Relaxed surfaces of WTa8 (P-31m)

Miller indices refer to the conventional cell with roughly a = 8.0 Å, c = 2.8 Å. A slab's termination, or an adsorbate's site, needn't be the most stable one. Unless it was free, the lattice is the bulk crystal's, which may come from another functional.

A (10-10) slab (16 Ta and 2 W atoms), relaxed in r2SCAN+rVV10:
18
Lattice="2.8459 0 0 0 8.0185 0 0 0 26.4737" pbc="T T F"
Ta 0 4.009 7.548
Ta 0.879 1.296 7.557
Ta 1.967 6.722 7.557
W 0 0 9.772
Ta 1.911 2.652 9.766
Ta 0.935 5.366 9.766
Ta 0.92 1.325 12.055
Ta 0 4.009 12.088
Ta 1.926 6.694 12.055
Ta 0 0 14.386
Ta 1.926 2.684 14.418
Ta 0.92 5.334 14.418
Ta 0.935 1.357 16.707
W 0 4.009 16.702
Ta 1.911 6.662 16.707
Ta 0 0 18.926
Ta 1.967 2.713 18.917
Ta 0.879 5.305 18.917

A (2-1-11) slab (40 Ta and 5 W atoms), relaxed in r2SCAN+rVV10:
45
Lattice="8.5085 0 0 -2.8265 8.0254 0 0 0 24.2694" pbc="T T F"
Ta 6.581 5.321 7.547
Ta 2.833 7.975 7.547
Ta 1.879 2.654 7.573
Ta 7.554 2.657 7.573
Ta 4.708 2.751 7.567
Ta 1.03 5.355 7.567
Ta -0.003 8.008 7.573
Ta 5.651 7.982 7.616
W 3.812 5.384 7.689
Ta 3.776 1.336 9.811
Ta 6.614 1.305 9.797
Ta 0.006 4.006 9.811
Ta 2.839 4.009 9.802
Ta 5.679 4.032 9.835
Ta -0.966 6.672 9.797
Ta 1.917 6.696 9.835
W 4.737 6.69 9.845
Ta 0.936 1.322 9.851
W 0 0 12.135
Ta 5.711 0.016 12.148
Ta 7.564 2.634 12.122
Ta 4.733 2.673 12.135
Ta -1.882 5.392 12.148
Ta 0.95 5.352 12.135
Ta 3.791 5.355 12.106
Ta -0.028 8.009 12.122
Ta 1.891 2.671 12.164
W 0.946 1.335 14.425
Ta 3.765 1.329 14.434
Ta 0.003 3.993 14.434
Ta 4.746 6.703 14.419
Ta 6.648 1.354 14.473
Ta 2.843 4.016 14.467
Ta 5.676 4.02 14.458
Ta -0.932 6.72 14.473
Ta 1.906 6.689 14.458
W 1.87 2.641 16.58
Ta 0.031 0.043 16.654
Ta 5.685 0.018 16.696
Ta 2.849 0.05 16.722
Ta -0.899 2.704 16.722
Ta 4.652 2.671 16.702
Ta 0.974 5.275 16.702
Ta -1.872 5.368 16.696
Ta 3.803 5.372 16.696

A (20-21) slab (40 Ta and 5 W atoms), relaxed in r2SCAN+rVV10:
45
Lattice="8.0185 0 0 4.0092 8.9788 0 0 0 25.1883" pbc="T T F"
Ta 6.664 0.547 7.691
Ta 7.998 3.581 7.715
Ta 9.434 6.622 7.72
Ta 1.251 1.203 8.245
Ta 2.607 4.192 8.213
W 3.93 7.26 8.323
Ta 3.93 1.813 8.888
Ta 5.26 4.891 8.876
Ta 6.567 7.783 8.868
Ta 6.656 2.379 9.676
Ta 7.991 5.405 9.669
Ta 9.338 8.411 9.717
W 8.003 0.022 10.427
Ta 9.327 2.995 10.412
Ta 10.689 5.989 10.38
Ta 2.634 0.597 11.084
Ta 3.99 3.6 11.086
Ta 5.327 6.621 11.118
Ta 5.35 1.235 11.901
Ta 6.67 4.173 11.869
Ta 7.996 7.197 11.882
W 8.018 1.804 12.594
Ta 9.348 4.792 12.608
Ta 10.699 7.795 12.58
Ta 2.668 2.373 13.287
Ta 4.032 5.39 13.306
Ta 5.358 8.414 13.319
Ta 4.029 0.008 14.102
Ta 5.385 3.011 14.104
Ta 6.701 5.966 14.07
Ta 6.71 0.613 14.776
W 8.034 3.586 14.761
Ta 9.357 6.598 14.809
Ta 1.362 1.229 15.512
Ta 2.69 4.176 15.471
Ta 4.037 7.182 15.52
Ta 4.089 1.795 16.3
Ta 5.46 4.804 16.32
Ta 6.768 7.695 16.312
Ta 6.768 2.405 16.944
W 8.097 5.327 16.865
Ta 9.42 8.395 16.975
Ta 0.021 0.027 17.473
Ta 9.373 3.061 17.497
Ta 10.613 5.965 17.468

A (21-31) slab (96 Ta and 12 W atoms), relaxed in r2SCAN+rVV10:
108
Lattice="9.8332 0 0 -3.2441 16.705 0 0 0 26.5484" pbc="T T F"
Ta -0.004 14.221 7.664
Ta 6.534 14.297 7.665
W 3.396 14.203 7.803
Ta 6.663 0.499 8.277
Ta -0.065 0.552 8.254
Ta 3.243 0.581 8.272
Ta 5.024 9.007 8.348
Ta -1.675 9.061 8.299
Ta 1.634 9.091 8.318
Ta -1.641 12.278 8.683
Ta 1.69 12.274 8.678
Ta 4.94 12.267 8.697
Ta 0.003 3.874 8.931
Ta 3.261 3.867 8.928
Ta 6.581 3.881 8.901
Ta 3.268 7.127 9.373
Ta -0.015 7.153 9.416
Ta 1.674 15.395 9.418
W 6.62 7.212 9.501
Ta -1.626 15.417 9.468
W 4.963 15.4 9.499
Ta 1.617 1.919 10.011
Ta 4.933 1.942 9.962
Ta 8.214 1.93 10.03
Ta 3.31 10.26 10.044
Ta -0.015 10.261 10.059
Ta 6.601 10.297 10.104
Ta 4.951 5.209 10.616
Ta 8.188 5.196 10.636
Ta 1.642 5.178 10.658
Ta 0.03 13.468 10.652
Ta 3.315 13.479 10.708
Ta 6.57 13.48 10.672
Ta 3.271 0.046 11.332
Ta 6.558 0.015 11.312
Ta 4.941 8.355 11.335
W 0.016 0.031 11.366
W -1.613 8.379 11.378
Ta 1.644 8.388 11.356
Ta 3.269 3.218 11.921
Ta 6.559 3.242 11.91
Ta 0.032 3.218 11.955
Ta 1.639 11.536 12.01
Ta -1.581 11.551 12.044
Ta 4.941 11.558 12.024
Ta -0.004 6.445 12.6
Ta 3.292 6.439 12.614
Ta 6.595 6.454 12.642
Ta -1.618 14.781 12.632
Ta 1.662 14.779 12.634
Ta 4.974 14.793 12.66
Ta 8.207 1.296 13.243
W 1.645 1.296 13.263
Ta 4.916 1.322 13.273
W 0.027 9.636 13.286
Ta 3.299 9.636 13.306
Ta 6.59 9.609 13.275
Ta 1.677 4.486 13.949
Ta 4.911 4.478 13.906
Ta 8.213 4.493 13.935
Ta 3.288 12.843 13.889
Ta 0.046 12.856 13.916
Ta 6.599 12.858 13.914
Ta 0.01 16.085 14.504
Ta 3.321 16.078 14.524
Ta 6.622 16.101 14.538
Ta 1.641 7.714 14.593
Ta 4.946 7.69 14.638
Ta 8.237 7.714 14.627
Ta 0.029 2.544 15.192
W 3.285 2.552 15.17
Ta 6.565 2.577 15.213
Ta -1.598 10.886 15.216
W 1.656 10.901 15.182
Ta 4.948 10.917 15.237
Ta 4.947 14.158 15.841
Ta 3.318 5.735 15.913
Ta 6.555 5.723 15.933
Ta 0.031 5.753 15.891
Ta -1.602 14.169 15.897
Ta 1.692 14.156 15.877
Ta 4.905 0.634 16.445
Ta 1.687 0.67 16.49
Ta 8.196 0.671 16.505
Ta 0.056 9.013 16.537
Ta 3.291 9.002 16.518
Ta 6.572 8.989 16.586
W 4.885 3.72 17.047
W 3.298 12.237 17.05
Ta 1.688 3.779 17.132
Ta 0.054 12.219 17.081
Ta 6.588 12.242 17.13
Ta 8.237 3.805 17.175
Ta 1.669 7.058 17.618
Ta 4.925 7.051 17.647
Ta 8.245 7.065 17.621
Ta 0.069 15.358 17.865
Ta 3.321 15.369 17.851
Ta 6.572 15.362 17.87
Ta 0.038 1.841 18.23
Ta 3.348 1.871 18.249
Ta 6.482 1.924 18.2
Ta -1.57 10.351 18.276
Ta 1.737 10.379 18.295
Ta 4.843 10.433 18.271
W 4.865 13.434 18.745
Ta 1.728 13.339 18.883
Ta -1.567 13.416 18.884

A (31-40) slab (48 Ta and 6 W atoms), relaxed in r2SCAN+rVV10:
54
Lattice="2.8459 0 0 0 28.9111 0 0 0 29.6087" pbc="T T F"
Ta 1.944 28.314 7.697
Ta 0.845 1.857 8.202
Ta 2.829 4.471 8.828
Ta 0.862 26.457 9.392
Ta 1.937 7.104 9.481
W 2.814 0.053 10.083
Ta 0.851 9.628 10.113
Ta 1.886 2.617 10.678
Ta 2.814 12.263 10.77
Ta 0.051 24.509 11.225
Ta 0.913 5.247 11.299
Ta 1.948 14.878 11.449
W 2.818 7.825 11.937
Ta 1.905 27.057 11.908
Ta 0.893 17.364 12.049
Ta 0.923 0.739 12.577
Ta 1.881 10.415 12.58
Ta 0.033 19.935 12.562
Ta 1.931 22.56 13.112
Ta 2.842 3.35 13.22
Ta 0.914 13.056 13.271
Ta 1.91 5.965 13.824
Ta 0.942 25.113 13.773
W 2.828 15.61 13.936
Ta 0.891 8.541 14.449
Ta 1.904 18.155 14.549
Ta 0.022 27.748 14.461
Ta 2.824 11.171 15.147
Ta 0.942 20.764 15.06
Ta 1.955 1.466 15.16
W 0.018 23.309 15.672
Ta 0.936 4.043 15.785
Ta 1.904 13.806 15.836
Ta 1.932 25.863 16.338
Ta 0.004 6.657 16.389
Ta 0.915 16.359 16.497
Ta 1.923 9.269 17.031
Ta 2.813 18.984 17.047
Ta 0.965 28.504 17.029
Ta 1.953 21.555 17.56
W 0.027 2.183 17.672
Ta 0.941 11.862 17.701
Ta 0.897 24.041 18.16
Ta 1.933 4.761 18.31
Ta 2.795 14.41 18.383
Ta 0.032 26.656 18.839
Ta 0.96 7.391 18.931
Ta 1.995 0.379 19.495
W 0.031 9.955 19.526
Ta 0.909 2.904 20.127
Ta 1.984 12.462 20.217
Ta 0.017 5.536 20.781
Ta 2.001 8.15 21.407
Ta 0.902 10.605 21.912

A (3-1-21) slab (48 Ta and 6 W atoms), relaxed in r2SCAN+rVV10:
54
Lattice="8.5085 0 0 -1.8746 9.6529 0 0 0 25.848" pbc="T T F"
Ta 6.551 0.585 7.627
Ta 3.694 0.636 7.665
Ta 0.827 0.729 7.715
Ta -0.014 7.85 8.177
Ta 2.932 7.826 8.198
W 5.72 7.871 8.313
Ta 6.569 5.321 8.736
Ta 3.733 5.225 8.756
Ta 0.898 5.258 8.759
Ta 4.778 2.622 9.33
Ta 7.618 2.588 9.314
Ta 1.941 2.623 9.381
W 0.006 0.039 10.118
Ta 2.812 0.007 10.091
Ta 5.695 0.038 10.104
Ta -0.918 7.077 10.693
Ta 1.914 7.05 10.688
Ta 4.749 7.055 10.68
Ta 0.007 4.419 11.265
Ta 2.831 4.458 11.304
Ta 5.677 4.452 11.261
W 0.949 1.889 11.992
Ta 3.753 1.874 11.974
Ta 6.655 1.897 11.992
Ta 2.863 8.941 12.62
Ta 5.701 8.929 12.599
Ta 0.025 8.972 12.625
Ta 0.956 6.27 13.223
Ta 3.789 6.313 13.249
Ta 6.626 6.3 13.228
W 1.907 3.7 13.856
Ta 4.709 3.692 13.856
Ta 7.611 3.715 13.874
Ta 0.024 1.131 14.544
Ta 5.687 1.137 14.587
Ta 2.848 1.169 14.583
Ta -0.933 8.192 15.16
Ta 1.899 8.165 15.155
Ta 4.74 8.187 15.168
W 2.849 5.55 15.73
Ta 5.669 5.551 15.744
Ta 0.044 5.581 15.757
Ta 0.914 2.965 16.467
Ta 3.746 3.001 16.534
Ta 6.586 2.967 16.518
Ta 1.958 0.33 17.089
Ta 4.796 0.267 17.112
Ta 7.631 0.363 17.092
W 3.77 7.37 17.535
Ta 0.995 7.392 17.671
Ta 6.558 7.415 17.65
Ta 2.029 4.86 18.133
Ta -0.838 4.952 18.183
Ta 4.813 5.003 18.221

A (10-11) slab (64 Ta and 8 W atoms), relaxed in r2SCAN+rVV10:
72
Lattice="8.5085 0 0 -0.9519 14.145 0 0 0 25.4731" pbc="T T F"
Ta 2 0.479 7.656
Ta 4.894 0.471 7.68
W 7.679 0.396 7.849
Ta 2.083 4.878 8.432
Ta 2.815 12.188 8.44
Ta 5.652 12.172 8.438
Ta 7.776 5.096 8.511
Ta 4.855 5.23 8.527
Ta -0.016 12.203 8.466
Ta 0.883 2.493 9.247
Ta 6.585 2.534 9.197
Ta 3.752 2.558 9.18
Ta 1.924 9.685 9.236
Ta 7.61 9.682 9.232
Ta 4.739 9.58 9.261
Ta 0.979 7.072 9.983
Ta 6.556 7.115 10.01
W 3.768 7.077 10.141
Ta 2.834 0.014 10.163
Ta 5.696 0.008 10.196
W -0.938 14.132 10.201
Ta 0.035 4.556 10.983
Ta 2.872 4.559 10.957
Ta 5.699 4.577 10.973
Ta 3.78 11.605 11.018
Ta 6.618 11.618 10.999
Ta 0.945 11.639 11.056
Ta 0.006 9.086 11.803
Ta 2.837 9.078 11.789
Ta 1.913 1.982 11.926
Ta 4.751 2.03 11.89
Ta 7.593 2.006 11.874
Ta 5.674 9.071 11.851
Ta 1.91 6.569 12.709
W 4.735 6.575 12.697
Ta 7.532 6.589 12.695
W -0.005 13.625 12.776
Ta 2.82 13.631 12.764
Ta 5.707 13.611 12.778
Ta 3.769 4.074 13.548
Ta 0.931 4.025 13.583
Ta 6.597 4.049 13.599
Ta 7.565 11.13 13.622
Ta 1.893 11.122 13.684
Ta 4.725 11.115 13.67
Ta 3.786 8.561 14.417
Ta -0.017 1.479 14.5
Ta 2.811 1.496 14.516
Ta 5.647 1.5 14.49
Ta 0.95 8.596 14.455
Ta 6.62 8.582 14.474
Ta -0.014 6.047 15.277
Ta 2.848 6.041 15.31
W 5.668 6.068 15.272
W 0.962 13.123 15.332
Ta 3.751 13.128 15.49
Ta 6.683 13.085 15.464
Ta 4.799 3.563 16.226
Ta 2.807 10.515 16.237
Ta 5.628 10.518 16.241
Ta -0.009 10.62 16.212
Ta 1.931 3.497 16.293
Ta 7.605 3.521 16.276
Ta 0.827 0.825 16.946
Ta 6.415 0.96 16.962
Ta 3.599 1.178 17.041
Ta 1.915 8.012 17.034
Ta 4.746 7.998 17.007
Ta 7.587 8.029 17.035
W 6.511 5.659 17.624
Ta 0.788 5.585 17.793
Ta 3.682 5.576 17.817

A (21-30) slab (32 Ta and 4 W atoms), relaxed in r2SCAN+rVV10:
36
Lattice="2.8459 0 0 0 21.2149 0 0 0 27.9649" pbc="T T F"
Ta 1.942 20.901 7.706
Ta 0.844 2.078 8.469
Ta 0.852 18.874 9.192
Ta 2.82 4.601 9.363
W 2.808 0.089 10.142
Ta 1.938 7.118 10.263
Ta 0.041 16.742 10.826
Ta 1.88 2.591 11.014
Ta 0.895 9.526 11.069
Ta 1.896 19.211 11.748
Ta 0.023 12.03 11.783
Ta 0.915 5.143 11.936
Ta 1.931 14.605 12.533
Ta 0.9 0.519 12.675
W 2.829 7.616 12.815
Ta 0.936 17.083 13.412
Ta 2.833 3.087 13.619
Ta 1.903 10.088 13.63
Ta 0.943 12.643 14.335
Ta 0.013 19.643 14.346
Ta 1.91 5.647 14.553
W 0.017 15.115 15.15
Ta 1.946 0.996 15.29
Ta 0.915 8.126 15.432
Ta 1.931 17.587 16.029
Ta 0.95 3.519 16.217
Ta 2.823 10.701 16.182
Ta 1.951 13.204 16.896
Ta 0.966 20.14 16.951
Ta 2.805 5.988 17.139
Ta 0.908 15.613 17.702
W 0.038 1.426 17.823
Ta 0.026 18.129 18.601
Ta 1.994 3.856 18.773
Ta 2.001 20.653 19.496
Ta 0.904 1.829 20.259
